Relaxed structures from a DFT study of Mg on Ta's site at the top of the slip by 1/2[1-11] on (110) in Ta (Im-3m)

They can include metastable forms and reference structures, such as a clean host or a free molecule. Learned potentials proposed many of the starting structures, and made any amorphous part.

A guest at one site (MgTa107), relaxed in r2SCAN with the slip held:
108
Lattice="7.6326 -5.3971 0 1.9081 10.7941 0 -1.4311 0 21.1746" pbc="T T T"
Ta 5.723 -4.044 1.091
Ta 1.909 -1.354 1.09
Ta 4.771 -1.351 1.096
Ta 7.629 -1.348 1.093
Ta 0.953 1.349 1.081
Ta 3.819 1.344 1.088
Ta 6.681 1.351 1.089
Ta 2.86 4.047 1.091
Ta 5.722 4.049 1.085
Ta 8.587 4.052 1.08
Ta 1.911 6.748 1.093
Ta 4.77 6.744 1.097
Ta 3.818 -2.7 3.425
Ta 6.683 -2.702 3.444
Ta 0 -0.001 3.413
Ta 2.861 -0.004 3.436
Ta 5.724 -0.003 3.439
Ta 1.918 2.71 3.408
Ta 4.769 2.699 3.426
Ta 7.62 2.689 3.406
Ta 0.953 5.399 3.434
Ta 3.816 5.4 3.44
Ta 6.681 5.399 3.434
Ta 2.861 8.1 3.441
Ta 3.821 1.344 5.749
Ta 0.987 1.372 5.679
Ta 6.679 1.358 5.748
Ta 2.858 4.04 5.746
Ta 8.555 4.026 5.678
Ta 5.719 4.053 5.748
Ta 5.725 -4.04 5.757
Ta 1.91 -1.358 5.753
Ta 4.773 -1.354 5.768
Ta 7.632 -1.352 5.764
Ta 1.908 6.749 5.762
Ta 4.769 6.749 5.77
Mg 0.003 -0.008 8.024
Ta 3.816 -2.698 8.123
Ta 6.682 -2.632 8.112
Ta 2.919 -0.019 8.091
Ta 5.727 0.03 8.118
Ta 1.915 2.674 8.087
Ta 4.772 2.7 8.089
Ta 7.626 2.729 8.087
Ta 0.951 5.399 8.11
Ta 3.811 5.369 8.117
Ta 6.622 5.418 8.092
Ta 2.859 8.023 8.104
Ta 5.257 -2.737 10.595
Ta 1.44 0.042 10.584
Ta 4.288 -0.011 10.597
Ta 7.154 -0.024 10.593
Ta 0.489 2.719 10.599
Ta 3.344 2.716 10.584
Ta 6.203 2.676 10.583
Ta 2.389 5.413 10.593
Ta 5.254 5.408 10.594
Ta 8.094 5.362 10.586
Ta 1.421 8.072 10.593
Ta 4.28 8.142 10.592
Ta 6.199 -1.356 12.939
Ta 3.34 -1.349 12.942
Ta -0.488 1.34 12.923
Ta 5.244 1.348 12.929
Ta 2.381 1.35 12.924
Ta 7.159 4.046 12.923
Ta 1.431 4.052 12.937
Ta 4.299 4.051 12.927
Ta 0.478 6.742 12.936
Ta 6.203 6.745 12.942
Ta 3.34 6.755 12.937
Ta 2.394 9.452 12.922
Ta 0.476 2.695 15.246
Ta 3.341 2.701 15.248
Ta 6.202 2.697 15.246
Ta 8.112 5.397 15.249
Ta 1.433 8.098 15.247
Ta 5.247 -2.702 15.251
Ta 1.429 0.002 15.251
Ta 4.294 0 15.251
Ta 7.157 -0.003 15.253
Ta 2.384 5.4 15.251
Ta 5.246 5.397 15.251
Ta 4.29 8.1 15.252
Ta 6.203 -1.35 17.594
Ta 3.342 -1.349 17.592
Ta -0.473 1.349 17.589
Ta 5.25 1.35 17.591
Ta 2.39 1.352 17.591
Ta 1.429 4.048 17.593
Ta 4.29 4.047 17.59
Ta 7.151 4.046 17.588
Ta 0.475 6.746 17.594
Ta 3.338 6.749 17.593
Ta 6.202 6.745 17.591
Ta 2.384 9.444 17.589
Ta 5.249 -2.699 19.93
Ta 1.431 0 19.924
Ta 4.294 -0.002 19.933
Ta 7.157 0 19.926
Ta 0.478 2.697 19.924
Ta 3.34 2.698 19.924
Ta 6.201 2.699 19.922
Ta 2.383 5.398 19.932
Ta 5.246 5.398 19.925
Ta 8.108 5.397 19.922
Ta 1.432 8.097 19.927
Ta 4.293 8.096 19.933

A guest at one site (MgTa107), relaxed in r2SCAN with the slip held:
108
Lattice="7.6326 -5.3971 0 1.9081 10.7941 0 -1.4311 0 21.1746" pbc="T T T"
Ta 5.728 -4.048 1.098
Ta 4.768 -1.351 1.067
Ta 1.905 -1.349 1.099
Ta 7.635 -1.349 1.096
Ta 0.955 1.35 1.089
Ta 3.812 1.35 1.096
Ta 6.68 1.351 1.09
Ta 5.725 4.049 1.093
Ta 8.581 4.039 1.073
Ta 2.87 4.056 1.074
Ta 1.908 6.745 1.091
Ta 4.769 6.745 1.092
Ta 3.816 -2.703 3.44
Ta 6.678 -2.696 3.42
Ta -0.017 -0.031 3.372
Ta 2.865 -0.003 3.421
Ta 5.723 0.004 3.438
Ta 1.929 2.728 3.37
Ta 4.771 2.698 3.431
Ta 7.637 2.707 3.432
Ta 0.948 5.398 3.432
Ta 3.811 5.389 3.431
Ta 6.678 5.401 3.433
Ta 2.865 8.093 3.433
Ta 5.673 -4.043 5.749
Ta 1.93 -1.39 5.75
Ta 4.77 -1.35 5.748
Ta 3.867 1.345 5.746
Ta 1.909 6.745 5.749
Ta 7.608 -1.308 5.751
Mg 0.953 1.353 5.758
Ta 6.681 1.351 5.753
Ta 2.862 4.043 5.76
Ta 5.726 4.047 5.752
Ta 8.588 4.05 5.761
Ta 4.769 6.743 5.754
Ta 3.82 -2.69 8.086
Ta 6.68 -2.702 8.109
Ta -0.018 -0.054 8.136
Ta 2.859 0.001 8.105
Ta 5.727 -0.007 8.084
Ta 4.765 2.688 8.101
Ta 7.637 2.713 8.098
Ta 1.924 2.751 8.139
Ta 0.949 5.413 8.099
Ta 3.813 5.384 8.099
Ta 6.678 5.405 8.102
Ta 2.87 8.083 8.097
Ta 5.248 -2.697 10.584
Ta 1.425 -0.005 10.584
Ta 4.294 0.002 10.578
Ta 7.153 0 10.579
Ta 0.48 2.701 10.588
Ta 3.345 2.694 10.603
Ta 6.205 2.701 10.576
Ta 2.384 5.388 10.584
Ta 5.245 5.396 10.58
Ta 8.1 5.403 10.602
Ta 1.435 8.1 10.582
Ta 4.297 8.097 10.579
Ta 3.341 -1.351 12.929
Ta 6.202 -1.345 12.929
Ta 2.382 1.343 12.939
Ta -0.475 1.355 12.938
Ta 5.243 1.352 12.924
Ta 1.432 4.045 12.933
Ta 7.156 4.044 12.935
Ta 4.291 4.051 12.938
Ta 0.479 6.745 12.927
Ta 3.339 6.746 12.928
Ta 6.206 6.746 12.927
Ta 2.384 9.446 12.933
Ta 5.246 -2.696 15.245
Ta 1.43 -0.003 15.249
Ta 4.292 0 15.246
Ta 7.157 0.004 15.246
Ta 5.246 5.397 15.249
Ta 8.109 5.397 15.25
Ta 1.43 8.092 15.249
Ta 4.293 8.095 15.246
Ta 0.478 2.7 15.253
Ta 3.342 2.7 15.251
Ta 6.202 2.698 15.251
Ta 2.386 5.396 15.252
Ta 3.338 -1.349 17.589
Ta 6.204 -1.35 17.589
Ta -0.48 1.349 17.59
Ta 2.384 1.349 17.588
Ta 5.25 1.348 17.593
Ta 1.435 4.047 17.591
Ta 4.294 4.049 17.588
Ta 7.155 4.048 17.588
Ta 0.478 6.745 17.585
Ta 3.339 6.748 17.593
Ta 6.201 6.748 17.588
Ta 2.382 9.445 17.592
Ta 5.245 -2.696 19.929
Ta 1.434 -0.003 19.93
Ta 4.294 0 19.927
Ta 7.152 -0.003 19.927
Ta 0.478 2.693 19.921
Ta 3.342 2.695 19.927
Ta 6.203 2.7 19.926
Ta 2.385 5.395 19.927
Ta 5.247 5.402 19.927
Ta 8.11 5.401 19.92
Ta 1.432 8.098 19.93
Ta 4.291 8.097 19.928

A guest at one site (MgTa107), relaxed in r2SCAN with the slip held:
108
Lattice="7.6326 -5.3971 0 1.9081 10.7941 0 -1.4311 0 21.1746" pbc="T T T"
Ta 0.978 1.381 1.034
Ta 8.564 4.016 1.032
Ta 5.725 -4.044 1.083
Ta 1.91 -1.354 1.083
Ta 4.768 -1.348 1.095
Ta 7.626 -1.348 1.09
Ta 3.816 1.345 1.09
Ta 6.682 1.355 1.085
Ta 2.857 4.042 1.085
Ta 5.725 4.053 1.092
Ta 1.914 6.744 1.09
Ta 4.771 6.745 1.096
Ta 3.816 -2.698 3.427
Ta 6.663 -2.643 3.432
Mg 0 -0.003 3.414
Ta 2.913 0.003 3.431
Ta 5.726 0.008 3.433
Ta 1.915 2.709 3.431
Ta 4.771 2.698 3.435
Ta 7.625 2.69 3.433
Ta 0.954 5.397 3.434
Ta 3.814 5.389 3.431
Ta 6.627 5.396 3.432
Ta 2.879 8.04 3.431
Ta 4.775 -1.349 5.741
Ta 4.768 6.746 5.74
Ta 5.719 -4.042 5.753
Ta 1.912 -1.355 5.756
Ta 7.632 -1.352 5.753
Ta 3.818 1.343 5.756
Ta 0.973 1.368 5.795
Ta 6.685 1.354 5.758
Ta 2.858 4.043 5.757
Ta 8.563 4.029 5.798
Ta 5.723 4.052 5.755
Ta 1.911 6.751 5.754
Ta 3.818 -2.7 8.113
Ta 6.682 -2.703 8.096
Ta 0.001 0.002 8.102
Ta 2.862 -0.011 8.093
Ta 5.726 0 8.099
Ta 1.915 2.694 8.114
Ta 4.769 2.696 8.101
Ta 7.624 2.705 8.116
Ta 0.954 5.398 8.097
Ta 3.814 5.396 8.098
Ta 6.681 5.406 8.089
Ta 2.858 8.102 8.098
Ta 5.249 -2.7 10.581
Ta 1.427 0.001 10.584
Ta 4.289 0.001 10.579
Ta 7.155 -0.001 10.585
Ta 0.475 2.699 10.584
Ta 3.34 2.705 10.588
Ta 6.2 2.693 10.588
Ta 2.386 5.4 10.584
Ta 5.251 5.396 10.577
Ta 8.113 5.394 10.581
Ta 1.435 8.095 10.587
Ta 4.292 8.097 10.582
Ta 3.341 -1.348 12.93
Ta 6.201 -1.349 12.933
Ta -0.477 1.349 12.93
Ta 5.249 1.35 12.934
Ta 2.387 1.35 12.932
Ta 1.431 4.046 12.934
Ta 4.291 4.049 12.931
Ta 7.154 4.048 12.931
Ta 0.476 6.745 12.934
Ta 3.339 6.746 12.931
Ta 6.199 6.746 12.928
Ta 2.387 9.445 12.929
Ta 5.249 -2.699 15.248
Ta 1.43 0.001 15.246
Ta 4.296 0 15.25
Ta 7.157 0 15.245
Ta 0.479 2.697 15.247
Ta 3.339 2.698 15.245
Ta 6.202 2.699 15.247
Ta 5.246 5.398 15.245
Ta 8.107 5.398 15.247
Ta 1.429 8.096 15.248
Ta 4.293 8.096 15.248
Ta 2.384 5.396 15.251
Ta 3.341 -1.351 17.59
Ta 6.2 -1.352 17.592
Ta -0.479 1.344 17.584
Ta 2.387 1.345 17.591
Ta 5.248 1.35 17.589
Ta 1.431 4.046 17.59
Ta 4.291 4.052 17.59
Ta 7.156 4.053 17.584
Ta 0.479 6.748 17.591
Ta 3.339 6.749 17.59
Ta 6.199 6.749 17.59
Ta 2.387 9.442 17.591
Ta 5.25 -2.7 19.935
Ta 1.427 -0.002 19.934
Ta 4.293 0.002 19.928
Ta 7.154 0.001 19.93
Ta 0.483 2.706 19.911
Ta 3.338 2.699 19.929
Ta 6.195 2.692 19.91
Ta 2.385 5.396 19.93
Ta 5.253 5.397 19.935
Ta 8.111 5.397 19.926
Ta 1.43 8.099 19.935
Ta 4.293 8.093 19.909

A guest at one site (MgTa107), relaxed in r2SCAN with the slip held:
108
Lattice="7.6326 -5.3971 0 1.9081 10.7941 0 -1.4311 0 21.1746" pbc="T T T"
Ta 5.666 -4.044 1.09
Ta 1.931 -1.408 1.087
Ta 4.769 -1.348 1.093
Ta 7.609 -1.292 1.09
Ta 3.875 1.348 1.087
Mg 0.953 1.35 1.094
Ta 6.685 1.361 1.091
Ta 5.725 4.048 1.089
Ta 8.585 4.042 1.088
Ta 2.865 4.053 1.089
Ta 1.908 6.745 1.089
Ta 4.765 6.734 1.091
Ta 3.816 -2.7 3.427
Ta 6.675 -2.696 3.442
Ta 2.863 -0.003 3.439
Ta 5.725 0.003 3.426
Ta 4.771 2.695 3.43
Ta 7.639 2.706 3.435
Ta 0.948 5.398 3.431
Ta 3.812 5.391 3.434
Ta 6.679 5.401 3.432
Ta 2.868 8.094 3.43
Ta -0.023 -0.033 3.486
Ta 1.93 2.728 3.487
Ta 5.728 -4.049 5.746
Ta 7.632 -1.354 5.746
Ta 1.908 -1.346 5.747
Ta 3.814 1.353 5.744
Ta 6.679 1.351 5.749
Ta 1.908 6.745 5.748
Ta 4.771 6.743 5.75
Ta 4.769 -1.348 5.767
Ta 0.953 1.35 5.751
Ta 5.726 4.048 5.75
Ta 8.583 4.038 5.77
Ta 2.867 4.057 5.77
Ta 3.815 -2.697 8.099
Ta 6.679 -2.7 8.1
Ta 0.006 0.001 8.103
Ta 2.866 0.002 8.097
Ta 5.721 -0.004 8.099
Ta 1.906 2.699 8.106
Ta 4.77 2.699 8.098
Ta 7.632 2.701 8.101
Ta 0.947 5.396 8.097
Ta 3.815 5.395 8.102
Ta 6.681 5.397 8.098
Ta 2.865 8.096 8.096
Ta 5.246 -2.699 10.581
Ta 1.433 0 10.583
Ta 4.292 -0.001 10.583
Ta 7.157 0 10.581
Ta 0.477 2.699 10.585
Ta 3.344 2.699 10.584
Ta 6.203 2.701 10.585
Ta 2.385 5.396 10.586
Ta 5.246 5.397 10.582
Ta 8.108 5.399 10.584
Ta 1.43 8.094 10.586
Ta 4.291 8.095 10.579
Ta 3.339 -1.35 12.929
Ta 6.205 -1.35 12.93
Ta 2.385 1.348 12.93
Ta 5.25 1.348 12.933
Ta -0.478 1.35 12.93
Ta 1.436 4.047 12.929
Ta 4.294 4.048 12.926
Ta 7.154 4.047 12.927
Ta 0.477 6.744 12.926
Ta 3.336 6.749 12.931
Ta 6.2 6.748 12.929
Ta 2.382 9.447 12.929
Ta 5.244 -2.697 15.249
Ta 1.432 -0.003 15.249
Ta 4.295 -0.001 15.247
Ta 7.154 -0.001 15.249
Ta 0.476 2.694 15.242
Ta 3.343 2.697 15.247
Ta 6.204 2.699 15.247
Ta 2.385 5.396 15.247
Ta 5.246 5.4 15.246
Ta 8.11 5.402 15.241
Ta 1.433 8.097 15.248
Ta 4.292 8.097 15.247
Ta 3.339 -1.35 17.571
Ta 6.202 -1.35 17.598
Ta -0.476 1.349 17.59
Ta 2.382 1.349 17.597
Ta 5.246 1.352 17.592
Ta 4.293 4.049 17.592
Ta 7.152 4.042 17.573
Ta 1.435 4.053 17.573
Ta 0.476 6.746 17.592
Ta 3.339 6.744 17.592
Ta 6.205 6.745 17.596
Ta 2.385 9.446 17.597
Ta 5.243 -2.693 19.919
Ta 1.44 -0.006 19.918
Ta 4.293 0.002 19.935
Ta 7.148 0.001 19.927
Ta 0.497 2.727 19.871
Ta 3.338 2.694 19.926
Ta 6.206 2.708 19.922
Ta 2.378 5.389 19.922
Ta 5.248 5.402 19.928
Ta 8.091 5.369 19.87
Ta 1.436 8.096 19.926
Ta 4.293 8.091 19.936

A guest at one site (MgTa107), relaxed in r2SCAN with the slip held:
108
Lattice="7.6326 -5.3971 0 1.9081 10.7941 0 -1.4311 0 21.1746" pbc="T T T"
Ta 5.727 -4.049 1.086
Ta 1.884 -1.377 1.146
Ta 4.774 -1.355 1.098
Ta 7.633 -1.347 1.083
Ta 6.678 1.342 1.091
Ta 0.949 1.358 1.097
Ta 3.838 1.377 1.148
Ta 2.859 4.049 1.091
Ta 5.719 4.036 1.095
Ta 8.585 4.052 1.092
Ta 4.776 6.746 1.091
Ta 1.915 6.757 1.094
Ta 3.817 -2.697 3.426
Ta 0.002 0.003 3.426
Ta 2.862 -0.001 3.433
Ta 5.721 -0.003 3.425
Ta 1.908 2.697 3.426
Ta 4.774 2.705 3.449
Ta 7.632 2.697 3.434
Ta 0.955 5.401 3.43
Ta 3.817 5.398 3.431
Ta 6.677 5.393 3.432
Ta 2.858 8.09 3.447
Ta 6.681 -2.698 3.454
Ta 4.774 -1.353 5.749
Ta 0.95 1.353 5.749
Ta 2.861 4.046 5.75
Ta 5.722 -4.051 5.752
Ta 1.909 -1.342 5.755
Ta 7.635 -1.35 5.751
Ta 3.814 1.345 5.758
Ta 6.68 1.343 5.752
Ta 5.723 4.045 5.753
Ta 8.584 4.051 5.752
Ta 1.91 6.751 5.752
Ta 4.774 6.751 5.75
Ta 3.816 -2.698 8.099
Ta 6.68 -2.7 8.098
Ta -0.001 0.003 8.099
Ta 2.865 0.003 8.101
Ta 5.727 -0.001 8.099
Ta 1.908 2.7 8.1
Ta 4.768 2.694 8.101
Ta 7.632 2.695 8.101
Ta 0.958 5.396 8.095
Ta 3.815 5.398 8.102
Ta 6.675 5.394 8.098
Ta 2.861 8.101 8.099
Ta 5.246 -2.698 10.582
Ta 1.429 -0.003 10.58
Ta 4.294 -0.003 10.581
Ta 7.159 0.003 10.583
Ta 0.478 2.698 10.582
Ta 3.34 2.693 10.581
Ta 6.202 2.702 10.579
Ta 2.386 5.396 10.578
Ta 5.244 5.398 10.585
Ta 8.107 5.398 10.582
Ta 1.433 8.1 10.579
Ta 4.293 8.094 10.581
Ta 3.343 -1.353 12.931
Ta 6.204 -1.346 12.928
Ta 2.384 1.342 12.925
Ta 5.25 1.346 12.928
Ta -0.48 1.353 12.931
Ta 1.427 4.044 12.93
Ta 4.292 4.044 12.928
Ta 7.154 4.054 12.929
Ta 0.478 6.749 12.927
Ta 3.34 6.748 12.931
Ta 6.199 6.747 12.93
Ta 2.387 9.449 12.923
Ta 5.245 -2.699 15.227
Ta 1.432 0.001 15.247
Ta 7.157 0.004 15.248
Ta 3.344 2.705 15.233
Ta 6.202 2.7 15.246
Ta 2.385 5.396 15.249
Ta 1.428 8.089 15.231
Ta 4.291 -0.003 15.255
Ta 0.477 2.697 15.254
Ta 5.246 5.393 15.25
Ta 8.113 5.4 15.255
Ta 4.293 8.097 15.254
Ta 2.41 1.377 17.534
Ta 2.363 9.417 17.532
Ta 3.345 -1.358 17.583
Ta 6.199 -1.348 17.594
Ta 5.249 1.345 17.588
Ta -0.48 1.355 17.582
Ta 1.425 4.048 17.589
Ta 4.286 4.037 17.586
Ta 7.156 4.055 17.589
Ta 3.343 6.745 17.59
Ta 6.201 6.744 17.597
Ta 0.483 6.758 17.585
Ta 5.247 -2.699 19.927
Mg 1.431 0 19.927
Ta 4.354 -0.003 19.926
Ta 7.162 0.011 19.925
Ta 3.34 2.699 19.927
Ta 6.201 2.699 19.927
Ta 0.453 2.761 19.928
Ta 2.385 5.397 19.927
Ta 5.241 5.386 19.929
Ta 8.049 5.4 19.929
Ta 4.317 8.033 19.927
Ta 1.43 8.095 19.928
